Relaxed structures from a DFT study of these cases:
- a Si dangling bond (backed by one Ge, one O and one Si) with Al in place of the Si near the interface of HfO2/SiO2 on Si0.75Ge0.25(001) strained to Si
- a Si dangling bond (backed by one Ge, one O and one Si) near the interface of HfO2/SiO2 on Si0.75Ge0.25(001) strained to Si

They can include metastable forms and reference structures, such as a clean host or a free molecule. Learned potentials proposed many of the starting structures, and made any amorphous part.

A periodic cell (AlGe22H3Hf33O130Si99), relaxed in r2SCAN:
288
Lattice="10.8885 0 0 0 10.8885 0 1.0626 -0.3853 38.1647" pbc="T T T"
O 2.839 2.785 0.086
O 8.308 8.154 0.131
Si 4.047 3.879 0.229
Si 9.476 9.287 0.205
Si 1.592 1.767 0.337
Si 1.998 7.075 0.3
Si 4.067 9.409 0.29
Si 7.204 6.997 0.409
Si 7.503 1.821 0.494
Si 9.142 3.592 0.495
Si 0.243 8.157 1.506
Ge 2.825 0.077 1.553
Si 8.515 0.07 1.642
Si 5.676 2.793 1.615
Si 3.071 5.525 1.646
Ge 5.588 8.2 1.639
Ge 8.302 5.41 1.745
Ge 0.067 2.776 1.775
Si 4.293 1.397 2.949
Ge 1.558 4.234 3.009
Si 9.807 6.814 2.973
Si 1.516 9.542 2.979
Ge 7.019 9.636 2.979
Si 6.912 4.111 3.143
Si 4.333 6.827 3.119
Si 9.763 1.314 3.184
Si 5.612 0.065 4.385
Si 8.341 2.734 4.437
Ge 2.933 2.759 4.371
Si 0.202 5.534 4.447
Si 2.909 8.222 4.379
Ge 8.401 8.184 4.361
Si 0.255 -0.023 4.48
Si 5.648 5.494 4.524
Si 1.585 1.391 5.814
Si 6.972 1.392 5.771
Si 4.258 4.129 5.802
Si 9.73 4.12 5.785
Si 1.565 6.882 5.773
Si 7.038 6.853 5.834
Si 9.739 9.545 5.791
Si 4.281 9.572 5.777
Ge 8.354 0.03 7.155
Si 2.963 0.066 7.178
Ge 5.614 2.746 7.168
Si 0.204 2.76 7.166
Ge 2.903 5.505 7.177
Si 8.408 5.495 7.181
Si 5.652 8.219 7.174
Ge 11.069 8.179 7.192
Si 9.732 1.407 8.541
Si 4.284 1.397 8.601
Si 1.532 4.131 8.561
Ge 7.006 4.148 8.567
Si 4.315 6.844 8.559
Si 9.721 6.819 8.611
Ge 1.566 9.604 8.569
Si 7.003 9.556 8.573
Si 5.686 0.054 9.941
Si 11.032 0.053 9.935
Si 2.932 2.819 9.914
Ge 8.37 2.734 9.986
Si 5.633 5.498 9.965
Si 11.086 5.469 9.972
Ge 2.955 8.193 9.973
Si 8.355 8.199 9.953
Si 1.533 1.453 11.181
Si 9.711 4.146 11.344
Si 6.992 6.849 11.321
Si 4.369 9.584 11.293
Si 9.688 9.571 11.345
Si 6.996 1.367 11.407
Si 4.293 4.142 11.359
Si 1.551 6.825 11.351
Ge 2.948 0.126 12.507
Ge 11.074 2.729 12.651
Si 2.973 5.554 12.725
Si 11.085 8.222 12.682
Si 8.329 -0.015 12.799
Si 5.638 2.756 12.754
Ge 8.334 5.499 12.76
Ge 5.684 8.226 12.762
Si 1.639 9.62 13.879
Ge 1.633 4.135 14.029
Si 4.288 1.332 14.065
Si 9.746 1.314 14.085
Si 9.711 6.981 14.12
Si 6.941 4.096 14.185
Si 4.238 6.939 14.184
Ge 7.007 9.573 14.378
Al 10.72 5.143 15.235
Si 0.537 0.188 15.31
Si 2.676 2.477 15.256
Si 8.587 2.864 15.364
Si 3.25 8.784 15.35
Si 5.028 10.443 15.414
Si 5.819 5.779 15.462
Si 8.203 7.891 15.646
O 1.566 1.382 15.758
O 9.647 3.985 15.882
O 7.048 6.768 15.9
O 3.155 3.216 16.622
O 8.039 2.064 16.688
O 11.182 10.251 16.716
H 5.251 -0.003 16.821
O 2.465 8.646 16.821
O 5.08 5.451 16.883
O 8.876 8.09 17.142
Si 1.275 9.367 17.679
O 6.423 3.557 18.022
O 10.135 5.891 17.984
Si 2.6 3.357 18.132
Si 7.789 2.696 18.157
O 1.055 3.937 18.151
Si 5.279 4.67 18.274
Si 9.808 7.468 18.32
O 11.223 8.245 18.371
O 9.172 3.469 18.596
Si 10.481 4.456 18.721
O 2.687 1.911 18.819
O 3.79 4.253 18.807
O 1.966 10.263 18.836
O 7.378 1.542 19.188
O 5.939 5.571 19.451
Si 2.058 0.737 19.712
O 9.045 7.611 19.772
O 11.439 1.247 20.059
O 6.641 10.062 20.146
O 10.679 4.735 20.293
Si 7.504 0.537 20.428
O 9.104 0.246 20.567
Si 6.378 5.172 20.96
O 2.907 0.527 21.065
Si 10.359 1.01 21.211
O 7.828 4.527 21.236
Si 9.219 7.945 21.359
Hf 5.994 8.782 21.479
O 5.283 4.131 21.589
O 6.368 6.64 21.672
O 10.384 8.924 21.69
O 7.079 1.175 21.84
O 3.25 5.731 21.821
Hf 9.729 4.45 21.947
O 10.013 2.405 22.044
O 4.139 8.21 22.035
O 9.347 6.556 22.248
O 7.873 8.533 22.172
O 2.856 3.112 22.329
O 1.543 7.664 22.309
Si 3.89 4.339 22.351
O 10.983 0.249 22.501
Si 3.009 7.159 22.525
O 5.385 10.253 22.748
Hf 3.147 1.006 22.968
O 11.29 4.782 23.279
Hf 0.678 9.207 23.268
Hf 7.582 6.605 23.476
O 2.565 9.925 23.457
Hf 6.571 0.822 23.72
O 4.903 1.941 23.756
O 1.572 1.785 23.878
O 3.836 4.579 24.007
O 6.465 4.987 23.976
Hf 10.419 1.516 24.119
O 8.856 4.835 24.095
O 8.398 1.957 24.174
O 3.343 7.185 24.201
O 5.879 7.595 24.187
Hf 1.839 3.802 24.323
Hf 4.429 9.164 24.287
O 11.448 7.807 24.808
Hf 10.42 6.007 24.875
O 8.718 7.428 24.935
O 10.627 10.581 24.896
Hf 5.035 5.904 25.14
O 6.204 10.119 25.068
O 3.704 0.318 25.21
Hf 7.499 3.587 25.168
O 10.994 3.054 25.412
O 1.373 5.459 25.605
O 6.576 1.648 25.721
Hf 4.538 2.181 25.889
O 2.708 2.986 26.05
O 5.582 3.993 26.086
Hf 2.143 7.294 26.161
O 3.704 8.747 26.187
O 6.69 6.253 26.479
O 3.748 6.002 26.661
O 8.591 9.748 26.681
O 9.787 5.976 26.754
Hf 6.806 -0.269 26.931
Hf 8.291 7.564 26.933
Hf 10.51 10.398 26.947
O 1.447 0.754 27.008
O 1.27 9.097 27.022
O 7.99 3.738 27.061
Hf 3.009 10.45 27.058
O 9.916 1.433 27.191
Hf 0.931 2.694 27.311
O 4.682 0.861 27.511
O 6.488 8.789 27.721
Hf 6.503 4.894 28.047
O 1.927 6.876 28.221
O 9.967 7.925 28.17
O 7.26 1.111 28.359
O 10.384 3.895 28.355
Hf 8.87 2.477 28.536
O 2.237 3.766 28.473
O 4.899 3.64 28.604
Hf 3.368 5.451 28.647
O 8.019 6.152 28.698
Hf 9.952 5.838 28.901
O 5.215 6.363 29.004
O 2.762 9.697 29.02
O 10.611 10.313 29.033
Hf 0.825 8.493 29.133
Hf 5.591 1.86 29.367
O 0.917 1.848 29.505
O 7.292 3.453 29.56
Hf 5.757 8.303 29.55
O 5.399 10.461 29.817
O 3.721 1.487 30.056
O 11.058 6.922 30.269
O 9.272 1.864 30.43
Hf 2.348 2.95 30.358
O 2.894 5.094 30.534
O 7.374 8.185 30.529
Hf 10.892 0.472 30.743
Hf 3.594 10.34 30.675
O 9.531 4.65 30.889
O 4.39 8.448 31.045
O 0.917 9.345 31.043
O 5.843 2.491 31.396
Hf 7.922 3.23 31.552
O 1.939 0.841 31.761
O 1.046 3.671 31.81
Si 10.568 4.489 32.109
Si 7.703 8.389 32.097
O 3.494 3.366 32.227
O 7.066 4.915 32.229
Hf 11.157 7.854 32.3
O 9.873 0.077 32.435
O 2.384 7.197 32.418
O 9.164 7.828 32.362
O 7.455 9.937 32.47
Hf 2.505 5.168 32.617
Si 4.825 2.588 32.673
O 7.799 1.691 32.783
O 11.226 5.798 32.776
O 6.49 7.576 32.913
O 3.206 9.824 32.857
O 4.255 1.105 33.046
Si 8.399 0.232 33.08
Si 2.742 0.462 33.149
O 4.715 5.928 33.096
Hf 4.046 7.936 33.119
O 9.744 3.575 33.209
Si 6.365 5.922 33.246
O 5.433 3.311 34.004
O 11.19 8.71 34.089
O 1.919 0.77 34.467
O 2.428 5.18 34.58
O 8.252 0.053 34.705
O 7.175 5.826 34.66
Si 9.967 3.425 34.873
O 3.406 7.593 34.974
O 11.496 2.875 35.208
O 8.775 2.498 35.41
O 9.628 4.905 35.414
O 9.249 7.461 35.396
O 3.477 2.537 35.482
Si 5.104 2.791 35.533
Si 10.748 8.129 35.522
Si 1.946 1.955 35.586
Si 8.48 6.051 35.616
Si 2.428 6.432 35.602
Si 7.795 1.23 35.714
O 6.182 1.557 35.667
O 11.809 6.964 35.882
O 5.439 3.788 36.783
O 10.81 9.207 36.769
O 1.849 1.273 37.052
O 2.84 5.867 37.073
O 7.869 5.98 37.12
O 8.119 0.773 37.22
H 5.782 9.598 37.249
H 10.703 3.643 37.341
O 4.016 7.925 37.975

A periodic cell (AlGe22H3Hf33O130Si99, charge +1, net moment 1 μB), relaxed in r2SCAN:
288
Lattice="10.8885 0 0 0 10.8885 0 1.0626 -0.3853 38.1647" pbc="T T T"
O 2.828 2.794 0.106
O 8.298 8.164 0.149
Si 4.041 3.884 0.223
Si 9.471 9.291 0.196
Si 1.581 1.774 0.332
Si 1.992 7.077 0.289
Si 4.059 9.419 0.291
Si 7.199 7 0.401
Si 7.497 1.825 0.485
Si 9.136 3.601 0.492
Si 0.237 8.161 1.508
Ge 2.814 0.084 1.562
Si 8.508 0.077 1.643
Si 5.67 2.797 1.617
Si 3.061 5.531 1.649
Ge 5.58 8.205 1.643
Ge 0.056 2.783 1.783
Ge 8.294 5.414 1.752
Si 4.282 1.407 2.95
Ge 1.545 4.244 3.013
Si 9.798 6.821 2.973
Si 1.502 9.55 2.983
Ge 7.008 9.644 2.979
Si 6.899 4.118 3.147
Si 4.319 6.836 3.121
Si 9.749 1.323 3.189
Si 5.6 0.074 4.399
Si 8.328 2.744 4.449
Ge 2.921 2.767 4.385
Si 2.896 8.232 4.39
Ge 8.39 8.192 4.374
Si 0.242 -0.014 4.489
Si 0.185 5.542 4.465
Si 5.634 5.503 4.531
Si 1.568 1.4 5.825
Si 6.958 1.402 5.782
Si 4.245 4.14 5.811
Si 9.71 4.129 5.802
Si 1.551 6.895 5.785
Si 7.022 6.861 5.842
Si 4.265 9.583 5.789
Si 9.726 9.555 5.799
Ge 8.34 0.037 7.175
Si 2.945 0.077 7.198
Ge 5.599 2.758 7.192
Si 11.076 2.769 7.186
Ge 2.888 5.514 7.198
Si 8.385 5.505 7.205
Si 5.636 8.228 7.191
Ge 11.055 8.197 7.219
Si 4.263 1.411 8.617
Si 9.715 1.416 8.558
Si 1.513 4.144 8.579
Ge 6.98 4.163 8.597
Si 9.705 6.83 8.626
Si 4.299 6.856 8.575
Ge 1.547 9.627 8.6
Si 6.987 9.564 8.587
Si 2.909 2.834 9.941
Si 5.67 0.066 9.957
Si 11.012 0.08 9.985
Ge 8.357 2.745 10.015
Si 5.601 5.513 10.013
Si 11.068 5.482 9.999
Ge 2.932 8.198 10
Si 8.34 8.206 9.974
Si 1.504 1.501 11.231
Si 6.986 6.858 11.347
Si 4.352 9.593 11.298
Si 6.976 1.379 11.422
Si 4.241 4.158 11.403
Si 9.698 4.155 11.37
Si 1.531 6.831 11.383
Si 9.668 9.572 11.372
Ge 2.922 0.134 12.52
Si 11.061 8.217 12.724
Si 8.316 -0.001 12.815
Si 5.614 2.774 12.765
Ge 11.072 2.799 12.752
Ge 8.323 5.496 12.806
Si 2.904 5.552 12.806
Ge 5.673 8.244 12.782
Si 1.626 9.624 13.894
Si 9.738 1.315 14.1
Si 4.248 1.364 14.055
Si 6.916 4.093 14.209
Ge 1.504 4.263 14.219
Si 9.71 6.944 14.161
Si 4.226 6.953 14.189
Ge 6.984 9.604 14.386
Si 0.529 0.188 15.339
Si 2.635 2.514 15.27
Si 3.261 8.803 15.348
Si 8.557 2.839 15.382
Si 5.009 10.492 15.424
Si 5.793 5.788 15.481
Si 8.181 7.894 15.636
Al 10.631 5.294 15.694
O 1.55 1.391 15.769
O 9.584 3.967 15.914
O 7.023 6.781 15.908
O 3.2 3.17 16.642
O 8.028 2.013 16.698
O 11.199 10.239 16.74
H 5.236 0.037 16.831
O 2.499 8.649 16.821
O 5.046 5.466 16.896
O 8.901 8.045 17.121
Si 1.305 9.348 17.686
O 10.264 5.814 17.753
O 6.44 3.577 17.959
Si 7.776 2.682 18.153
Si 2.643 3.293 18.152
O 1.079 3.848 18.153
Si 5.284 4.663 18.274
Si 9.863 7.41 18.258
O 11.274 8.171 18.319
O 9.174 3.453 18.582
Si 10.511 4.391 18.692
O 2.736 1.846 18.825
O 3.809 4.215 18.825
O 1.974 10.214 18.868
O 7.327 1.574 19.21
O 5.958 5.552 19.444
Si 2.085 0.695 19.736
O 9.13 7.459 19.715
O 0.585 1.232 20.061
O 6.645 10.054 20.12
O 10.66 4.812 20.223
Si 7.509 0.525 20.415
O 9.117 0.257 20.48
Si 6.394 5.16 20.958
O 2.93 0.486 21.083
Si 10.357 0.999 21.183
O 7.851 4.528 21.225
Si 9.275 7.898 21.299
Hf 6.012 8.777 21.471
O 5.308 4.109 21.581
O 10.439 8.895 21.583
O 6.375 6.629 21.658
O 7.126 1.134 21.847
O 3.28 5.712 21.802
Hf 9.756 4.445 21.924
O 10.027 2.406 21.994
O 4.153 8.2 21.998
O 7.921 8.502 22.082
O 9.397 6.543 22.235
O 2.884 3.092 22.322
Si 3.915 4.322 22.345
O 1.563 7.638 22.286
O 10.927 0.219 22.485
Si 3.035 7.144 22.501
O 5.404 10.242 22.742
Hf 3.171 0.99 22.984
O 11.315 4.763 23.245
Hf 0.688 9.183 23.224
Hf 7.608 6.596 23.444
O 2.564 9.902 23.445
Hf 6.592 0.808 23.726
O 1.571 1.766 23.843
O 4.932 1.936 23.753
O 3.857 4.57 23.997
O 6.49 4.987 23.961
Hf 10.426 1.498 24.108
O 8.881 4.819 24.053
O 8.414 1.952 24.157
O 3.369 7.176 24.177
O 5.905 7.595 24.152
Hf 1.856 3.785 24.305
Hf 4.443 9.15 24.274
Hf 10.437 5.996 24.849
O 11.461 7.796 24.773
O 8.731 7.415 24.908
O 10.642 10.569 24.884
Hf 5.057 5.903 25.122
O 6.211 10.111 25.067
O 3.712 0.314 25.182
Hf 7.519 3.581 25.152
O 11.011 3.045 25.393
O 1.39 5.45 25.574
O 6.601 1.641 25.717
Hf 4.561 2.179 25.885
O 2.723 2.969 26.027
O 5.602 3.989 26.066
Hf 2.155 7.284 26.14
O 3.719 8.738 26.168
O 6.701 6.25 26.464
O 3.763 5.996 26.64
O 9.803 5.969 26.727
O 8.602 9.739 26.664
Hf 8.307 7.556 26.913
Hf 10.521 10.388 26.933
Hf 6.817 10.608 26.931
O 1.459 0.745 26.995
O 8.007 3.734 27.045
O 1.283 9.087 27.001
Hf 3.019 10.441 27.039
O 9.928 1.425 27.176
Hf 0.942 2.683 27.297
O 4.695 0.845 27.493
O 6.504 8.775 27.713
Hf 6.517 4.888 28.031
O 9.983 7.917 28.147
O 1.933 6.861 28.198
O 10.399 3.888 28.34
O 7.273 1.103 28.354
Hf 8.882 2.47 28.523
O 2.254 3.753 28.455
O 4.915 3.623 28.576
Hf 3.378 5.441 28.627
O 8.037 6.146 28.677
Hf 9.969 5.833 28.881
O 5.227 6.35 28.99
O 2.775 9.686 28.999
O 10.624 10.304 29.02
Hf 0.84 8.487 29.116
Hf 5.603 1.851 29.358
O 0.927 1.841 29.493
O 7.304 3.449 29.547
Hf 5.768 8.292 29.54
O 5.406 10.45 29.802
O 3.732 1.479 30.046
Hf 2.358 2.944 30.346
O 11.067 6.922 30.256
O 9.283 1.859 30.419
O 2.901 5.09 30.516
O 7.383 8.177 30.522
Hf 10.902 0.466 30.73
Hf 3.599 10.33 30.658
O 9.543 4.645 30.878
O 4.399 8.441 31.036
O 0.938 9.341 31.028
O 5.855 2.486 31.388
Hf 7.934 3.228 31.538
O 1.948 0.841 31.752
O 1.059 3.669 31.8
Si 10.58 4.487 32.097
Si 7.713 8.387 32.089
O 3.507 3.366 32.214
O 7.078 4.91 32.226
Hf 11.167 7.853 32.284
O 9.885 0.07 32.425
O 2.395 7.196 32.409
O 9.175 7.828 32.356
O 7.464 9.935 32.463
Hf 2.517 5.168 32.601
Si 4.835 2.587 32.663
O 7.814 1.692 32.778
O 11.238 5.798 32.763
O 3.219 9.824 32.847
O 6.501 7.574 32.907
O 4.263 1.109 33.049
Si 8.412 0.23 33.069
Si 2.753 0.462 33.139
O 4.723 5.926 33.087
Hf 4.056 7.936 33.106
O 9.758 3.577 33.204
Si 6.374 5.921 33.236
O 5.437 3.312 33.999
O 11.2 8.704 34.081
O 1.929 0.77 34.461
O 2.433 5.179 34.569
O 8.262 0.054 34.698
O 7.18 5.824 34.656
Si 9.975 3.427 34.862
O 3.415 7.593 34.968
O 11.501 2.876 35.211
O 8.786 2.499 35.41
O 9.635 4.904 35.415
O 9.255 7.46 35.4
O 3.483 2.534 35.491
Si 5.109 2.79 35.524
Si 10.757 8.126 35.511
Si 1.95 1.954 35.577
Si 8.485 6.05 35.607
Si 2.436 6.432 35.587
Si 7.803 1.232 35.701
O 6.19 1.561 35.666
O 11.819 6.965 35.886
O 5.438 3.784 36.784
O 10.809 9.203 36.766
O 1.847 1.276 37.051
O 2.848 5.869 37.066
O 7.874 5.981 37.117
O 8.12 0.776 37.215
H 10.708 3.662 37.347
H 5.774 9.614 37.254
O 4.008 7.935 37.986

A periodic cell (AlGe22H3Hf33O130Si99, charge +2), relaxed in r2SCAN:
288
Lattice="10.8885 0 0 0 10.8885 0 1.0626 -0.3853 38.1647" pbc="T T T"
O 2.824 2.802 0.128
Si 4.037 3.891 0.212
O 8.297 8.17 0.172
Si 9.469 9.298 0.185
Si 1.575 1.782 0.323
Si 1.99 7.08 0.275
Si 4.059 9.426 0.281
Si 7.198 7.003 0.392
Si 7.494 1.831 0.471
Si 9.136 3.608 0.481
Si 0.237 8.168 1.506
Ge 2.812 0.089 1.563
Si 8.504 0.085 1.641
Si 5.669 2.805 1.615
Si 3.056 5.537 1.649
Ge 5.577 8.212 1.643
Ge 10.937 2.79 1.786
Ge 8.294 5.415 1.754
Si 4.28 1.414 2.941
Ge 1.541 4.25 3.005
Si 9.797 6.827 2.963
Si 1.498 9.556 2.98
Ge 7.005 9.651 2.971
Si 6.895 4.123 3.146
Si 4.314 6.843 3.117
Si 9.742 1.329 3.188
Si 5.595 0.08 4.402
Ge 2.918 2.772 4.389
Si 2.891 8.239 4.391
Ge 8.387 8.197 4.376
Si 0.238 -0.008 4.489
Si 8.322 2.75 4.454
Si 0.177 5.545 4.469
Si 5.629 5.509 4.531
Si 1.562 1.406 5.823
Si 6.952 1.407 5.782
Si 4.242 4.147 5.808
Si 9.703 4.134 5.803
Si 1.546 6.9 5.782
Si 7.016 6.867 5.839
Si 4.259 9.589 5.787
Si 9.723 9.561 5.796
Ge 8.334 0.04 7.181
Si 2.939 0.083 7.202
Ge 5.593 2.763 7.199
Si 11.071 2.775 7.19
Ge 2.882 5.518 7.204
Si 8.377 5.51 7.209
Si 5.632 8.234 7.193
Ge 11.049 8.202 7.224
Si 4.255 1.416 8.62
Si 9.709 1.42 8.558
Si 1.506 4.148 8.581
Ge 6.973 4.169 8.599
Si 9.698 6.834 8.626
Si 4.296 6.862 8.574
Ge 1.542 9.634 8.6
Si 6.98 9.567 8.589
Si 2.9 2.839 9.949
Si 5.663 0.07 9.963
Si 11.005 0.086 9.995
Ge 8.349 2.747 10.024
Si 5.593 5.518 10.025
Si 11.062 5.488 10.004
Ge 2.926 8.202 10.006
Si 8.334 8.21 9.98
Si 1.495 1.508 11.237
Si 4.346 9.595 11.3
Si 6.967 1.382 11.427
Si 4.229 4.164 11.41
Si 9.692 4.159 11.369
Si 1.525 6.837 11.385
Si 6.981 6.862 11.351
Si 9.661 9.574 11.376
Ge 2.913 0.138 12.534
Si 11.056 8.22 12.733
Si 8.311 0.003 12.819
Si 5.605 2.781 12.771
Ge 11.065 2.808 12.773
Ge 8.317 5.494 12.824
Si 2.891 5.557 12.82
Ge 5.667 8.245 12.793
Si 1.62 9.625 13.901
Si 9.731 1.314 14.104
Si 4.241 1.371 14.058
Si 6.904 4.094 14.216
Ge 1.477 4.285 14.236
Si 9.714 6.933 14.163
Si 4.218 6.958 14.196
Ge 6.981 9.606 14.384
Si 2.618 2.524 15.283
Si 0.52 0.186 15.352
Si 8.544 2.834 15.392
Si 3.256 8.808 15.359
Si 5.009 10.502 15.433
Si 5.783 5.789 15.495
Si 8.182 7.889 15.647
O 1.537 1.397 15.765
Al 10.609 5.314 15.78
O 9.571 3.971 15.892
O 7.019 6.782 15.901
O 3.192 3.179 16.644
O 8.025 2.007 16.704
O 11.197 10.234 16.746
H 5.247 0.045 16.838
O 2.498 8.653 16.825
O 5.036 5.472 16.904
O 8.904 8.039 17.122
O 10.268 5.807 17.737
Si 1.305 9.347 17.7
O 6.444 3.587 17.939
Si 7.77 2.683 18.162
Si 2.642 3.292 18.163
O 1.078 3.851 18.151
Si 5.285 4.665 18.284
Si 9.862 7.409 18.269
O 11.278 8.16 18.314
O 9.177 3.452 18.572
Si 10.512 4.381 18.71
O 2.73 1.837 18.813
O 3.812 4.21 18.829
O 1.97 10.214 18.875
O 7.31 1.583 19.216
O 5.963 5.553 19.445
Si 2.084 0.696 19.747
O 9.126 7.455 19.714
O 0.585 1.237 20.063
O 6.641 10.057 20.117
O 10.657 4.826 20.226
Si 7.504 0.526 20.418
O 9.116 0.268 20.46
Si 6.398 5.165 20.964
O 2.936 0.489 21.084
Si 10.35 1.004 21.182
O 7.854 4.528 21.216
Si 9.275 7.904 21.303
Hf 6.009 8.786 21.48
O 5.309 4.115 21.58
O 10.446 8.898 21.564
O 6.382 6.638 21.655
O 3.28 5.715 21.799
O 7.132 1.132 21.851
Hf 9.752 4.449 21.941
O 10.024 2.414 21.987
O 4.151 8.203 21.983
O 7.925 8.515 22.081
O 9.395 6.549 22.234
O 2.888 3.094 22.32
Si 3.916 4.327 22.346
O 1.563 7.641 22.281
O 10.911 0.22 22.484
Si 3.035 7.148 22.496
O 5.395 10.253 22.744
Hf 3.175 0.995 22.991
O 11.318 4.77 23.243
Hf 0.687 9.186 23.22
Hf 7.608 6.608 23.449
O 2.561 9.906 23.442
Hf 6.591 0.812 23.733
O 1.568 1.769 23.837
O 4.933 1.944 23.757
O 3.856 4.576 23.996
O 8.883 4.823 24.045
O 6.493 4.997 23.959
Hf 10.425 1.499 24.112
O 5.905 7.607 24.145
O 8.414 1.958 24.157
O 3.371 7.184 24.172
Hf 1.856 3.789 24.305
Hf 4.439 9.159 24.278
O 11.462 7.799 24.769
Hf 10.439 6 24.852
O 8.734 7.421 24.91
O 10.644 10.571 24.884
Hf 5.057 5.91 25.12
O 6.209 10.116 25.069
O 3.71 0.318 25.179
Hf 7.518 3.586 25.152
O 11.011 3.051 25.391
O 1.391 5.454 25.574
O 6.602 1.647 25.72
Hf 4.562 2.187 25.889
O 2.722 2.972 26.026
O 5.601 3.996 26.061
Hf 2.154 7.289 26.139
O 3.718 8.742 26.17
O 6.701 6.256 26.461
O 3.763 6.001 26.639
O 9.802 5.971 26.728
O 8.601 9.742 26.664
Hf 8.305 7.561 26.915
Hf 10.52 10.392 26.932
Hf 6.816 10.61 26.933
O 1.456 0.75 26.995
O 8.006 3.738 27.044
O 1.281 9.09 27
Hf 3.016 10.446 27.039
O 9.926 1.431 27.172
Hf 0.94 2.688 27.294
O 4.693 0.847 27.493
O 6.506 8.775 27.713
Hf 6.514 4.892 28.028
O 9.982 7.919 28.148
O 1.929 6.863 28.197
O 10.397 3.891 28.341
O 7.272 1.105 28.355
Hf 8.88 2.473 28.521
O 2.252 3.754 28.454
O 4.913 3.623 28.569
Hf 3.375 5.445 28.622
O 8.035 6.148 28.676
Hf 9.967 5.835 28.879
O 5.224 6.351 28.989
O 2.772 9.687 28.996
O 10.621 10.307 29.019
Hf 0.839 8.491 29.113
Hf 5.6 1.854 29.354
O 0.924 1.843 29.495
O 7.3 3.452 29.546
Hf 5.768 8.292 29.539
O 5.402 10.447 29.798
O 3.731 1.48 30.049
Hf 2.356 2.945 30.343
O 11.063 6.926 30.259
O 9.277 1.861 30.42
O 2.899 5.094 30.515
O 7.383 8.178 30.523
Hf 10.898 0.469 30.728
Hf 3.596 10.331 30.654
O 9.538 4.646 30.88
O 4.397 8.441 31.037
O 0.94 9.345 31.026
O 5.855 2.485 31.388
Hf 7.931 3.229 31.532
O 1.947 0.845 31.754
O 1.058 3.674 31.8
Si 10.579 4.491 32.096
Si 7.711 8.392 32.089
O 3.505 3.37 32.214
O 7.077 4.911 32.229
Hf 11.163 7.855 32.273
O 9.883 0.072 32.426
O 2.392 7.2 32.41
O 9.172 7.834 32.365
O 7.459 9.94 32.463
Hf 2.514 5.172 32.592
Si 4.833 2.59 32.659
O 7.814 1.7 32.787
O 11.234 5.802 32.764
O 3.221 9.829 32.849
O 6.499 7.577 32.909
Si 8.409 0.234 33.065
Si 2.753 0.466 33.137
O 4.261 1.117 33.062
O 4.721 5.929 33.089
Hf 4.056 7.94 33.099
O 9.76 3.58 33.207
Si 6.37 5.924 33.233
O 5.434 3.318 33.997
O 11.204 8.703 34.08
O 1.929 0.773 34.463
O 2.426 5.179 34.568
O 8.261 0.056 34.697
O 7.177 5.828 34.657
Si 9.974 3.43 34.859
O 3.416 7.596 34.971
O 11.499 2.881 35.221
O 8.789 2.503 35.423
O 9.633 4.905 35.423
O 9.256 7.463 35.411
O 3.482 2.538 35.506
Si 5.107 2.794 35.515
Si 10.759 8.126 35.504
Si 1.948 1.96 35.57
Si 8.484 6.052 35.598
Si 2.435 6.436 35.576
Si 7.801 1.236 35.692
O 6.19 1.569 35.673
O 11.822 6.973 35.903
O 5.433 3.789 36.783
O 10.803 9.208 36.764
O 1.842 1.283 37.052
O 2.85 5.868 37.062
O 7.873 5.984 37.116
O 8.113 0.775 37.212
H 5.773 9.623 37.246
H 10.722 3.684 37.348
O 4.008 7.94 37.992
